Relaxed structures: Mg2LaAs2

In Mg2LaAs2, every La atom was replaced by Y or Eu. Each began in the structure of Mg2LaAs2, and the atoms and the lattice relaxed within its symmetry.

Mg2LaAs2 (P-3m1), relaxed in AM05 (VASP):
{"group": "P-3m1", "cell": {"a": 4.362, "c": 7.17}, "sites": [["As", "2d", "1/3", "2/3", 0.7442], ["La", "1a", 0, 0, 0], ["Mg", "2d", "1/3", "2/3", 0.365]]}

Mg2LaAs2 (P-3m1), relaxed in MS-PBEl (VASP):
{"group": "P-3m1", "cell": {"a": 4.397, "c": 7.257}, "sites": [["As", "2d", "1/3", "2/3", 0.7418], ["La", "1a", 0, 0, 0], ["Mg", "2d", "1/3", "2/3", 0.3648]]}

Mg2LaAs2 (P-3m1), relaxed in BLYP (SIESTA):
{"group": "P-3m1", "cell": {"a": 4.462, "c": 7.433}, "sites": [["As", "2d", "1/3", "2/3", 0.7382], ["La", "1a", 0, 0, 0], ["Mg", "2d", "1/3", "2/3", 0.3659]]}

Mg2YAs2 (P-3m1), relaxed in AM05 (VASP):
{"group": "P-3m1", "cell": {"a": 4.299, "c": 6.836}, "sites": [["As", "2d", "1/3", "2/3", 0.7576], ["Mg", "2d", "1/3", "2/3", 0.3593], ["Y", "1a", 0, 0, 0]]}

Mg2YAs2 (P-3m1), relaxed in MS-PBEl (VASP):
{"group": "P-3m1", "cell": {"a": 4.34, "c": 6.919}, "sites": [["As", "2d", "1/3", "2/3", 0.7546], ["Mg", "2d", "1/3", "2/3", 0.3591], ["Y", "1a", 0, 0, 0]]}

Mg2YAs2 (P-3m1), relaxed in HSE06 (our DFT code):
{"group": "P-3m1", "cell": {"a": 4.304, "c": 6.913}, "sites": [["As", "2d", "1/3", "2/3", 0.7547], ["Mg", "2d", "1/3", "2/3", 0.3604], ["Y", "1a", 0, 0, 0]]}

Mg2YAs2 (P-3m1), relaxed in BLYP (SIESTA):
{"group": "P-3m1", "cell": {"a": 4.398, "c": 7.032}, "sites": [["As", "2d", "1/3", "2/3", 0.7529], ["Mg", "2d", "1/3", "2/3", 0.3589], ["Y", "1a", 0, 0, 0]]}

Mg2EuAs2 (P-3m1), spin-polarized, relaxed in PBEsol (our DFT code):
{"group": "P-3m1", "cell": {"a": 4.362, "c": 7.098}, "sites": [["As", "2d", "1/3", "2/3", 0.7499], ["Eu", "1a", 0, 0, 0], ["Mg", "2d", "1/3", "2/3", 0.3661]]}

Mg2EuAs2 (P-3m1), spin-polarized, relaxed in r2SCAN (VASP):
{"group": "P-3m1", "cell": {"a": 4.382, "c": 7.239}, "sites": [["As", "2d", "1/3", "2/3", 0.7433], ["Eu", "1a", 0, 0, 0], ["Mg", "2d", "1/3", "2/3", 0.3683]]}

Mg2EuAs2 (P-3m1), spin-polarized, relaxed in HSE06 (our DFT code):
{"group": "P-3m1", "cell": {"a": 4.405, "c": 7.333}, "sites": [["As", "2d", "1/3", "2/3", 0.7408], ["Eu", "1a", 0, 0, 0], ["Mg", "2d", "1/3", "2/3", 0.3699]]}
